Relaxed surfaces of Mg2TaN3 (C2/m)

Miller indices refer to the conventional cell with roughly a = 5.3 Å, b = 9.2 Å, c = 5.4 Å, beta = 109.7°. A slab's termination, or an adsorbate's site, needn't be the most stable one. Unless it was free, the lattice is the bulk crystal's, which may come from another functional.

A (10-1) slab (20 Mg, 30 N and 10 Ta atoms), relaxed in r2SCAN:
60
Lattice="6.1651 0 0 0 9.2508 0 0 0 23.8157" pbc="T T F"
N 1.63 1.637 7.439
N 4.485 4.625 7.421
N 1.63 7.613 7.439
Mg 0.145 0 7.482
Mg 3.065 0 7.511
Mg 0.002 3.121 7.523
Mg 0.002 6.13 7.523
N 4.582 1.63 7.641
N 1.636 4.625 7.553
N 4.582 7.621 7.641
Ta 3.018 3.06 7.666
Ta 3.018 6.191 7.666
N 3.117 3.031 9.625
N 3.117 6.219 9.625
N 6.097 0 9.685
Mg 1.566 1.502 9.724
Ta 4.682 1.521 9.67
Mg 1.491 4.625 9.744
Mg 4.638 4.625 9.711
Mg 1.566 7.749 9.724
Ta 4.682 7.73 9.67
N 3.214 0 9.762
N 6.123 3.018 9.806
N 6.123 6.233 9.806
N 4.667 1.62 11.824
N 4.667 7.631 11.824
Mg 3.081 0 11.908
Mg 6.164 0 11.908
Mg 3.081 3.12 11.908
Ta 6.164 3.055 11.908
N 1.45 4.625 11.886
N 4.713 4.625 11.929
Mg 3.081 6.131 11.908
Ta 6.164 6.196 11.908
N 1.496 1.62 11.991
N 1.496 7.631 11.991
N 0.04 3.018 14.01
N 0.04 6.233 14.01
N 0.066 0 14.131
N 2.949 0 14.053
Ta 1.481 1.521 14.146
Mg 4.597 1.502 14.092
Mg 1.525 4.625 14.105
Mg 4.672 4.625 14.071
Ta 1.481 7.73 14.146
Mg 4.597 7.749 14.092
N 3.046 3.031 14.191
N 3.046 6.219 14.191
Ta 3.145 3.06 16.15
Ta 3.145 6.191 16.15
N 1.581 1.63 16.175
N 1.581 7.621 16.175
Mg 3.097 0 16.304
Mg 6.018 0 16.334
Mg 6.16 3.121 16.292
N 4.527 4.625 16.263
Mg 6.16 6.13 16.292
N 4.533 1.637 16.376
N 1.677 4.625 16.395
N 4.533 7.613 16.376

A (131) slab (20 Mg, 30 N and 10 Ta atoms), relaxed in r2SCAN:
60
Lattice="6.8965 0 0 2.775 8.295 0 0 0 23.7854" pbc="T T F"
N 1.518 4.213 7.433
N 2.736 8.157 7.424
Mg 4.873 0.713 7.505
Mg 7.512 2.077 7.485
N 5.42 2.815 7.476
Mg 6.238 4.797 7.537
N 4.048 5.476 7.519
Mg 4.803 7.587 7.492
N 2.766 1.487 7.627
N 6.972 6.849 7.631
Ta 3.511 3.454 7.663
Ta 2.139 6.254 7.659
N 3.439 3.39 9.622
N 8.948 6.252 9.629
Mg 6.863 0.017 9.706
N 4.708 0.616 9.742
Ta 2.675 1.364 9.68
Mg 5.552 2.72 9.69
Mg 8.257 4.133 9.686
Ta 6.856 6.979 9.662
N 4.926 7.652 9.698
N 0.741 2.015 9.766
N 6.221 4.911 9.801
Mg 4.148 5.532 9.76
N 2.703 1.444 11.816
Ta 6.264 4.859 11.826
N 6.906 6.825 11.816
Mg 4.79 0.695 11.908
N 5.624 2.809 11.887
Mg 3.455 3.457 11.893
N 8.182 4.105 11.898
Mg 2.119 6.219 11.877
Mg 4.842 7.604 11.893
N 6.899 0.088 11.969
Ta 7.542 2.055 11.96
N 4.206 5.469 11.969
Mg 2.761 1.382 14.026
N 0.688 2.003 13.984
N 6.168 4.899 14.02
N 2.201 6.298 14.043
Mg 5.549 2.781 14.1
Mg 8.254 4.193 14.096
Ta 4.235 5.55 14.106
Mg 6.942 6.897 14.08
N 4.758 7.557 14.088
Ta 2.828 8.23 14.123
N 4.858 0.662 14.157
N 3.47 3.524 14.163
Ta 4.77 0.66 16.126
Ta 3.398 3.46 16.123
N 6.834 0.064 16.154
Mg 7.567 2.117 16.248
N 4.143 5.426 16.159
N 2.861 1.438 16.266
N 1.489 4.099 16.31
Mg 6.294 4.837 16.301
Mg 8.932 6.201 16.281
Mg 4.881 7.622 16.294
N 5.391 2.7 16.352
N 6.948 7.051 16.361
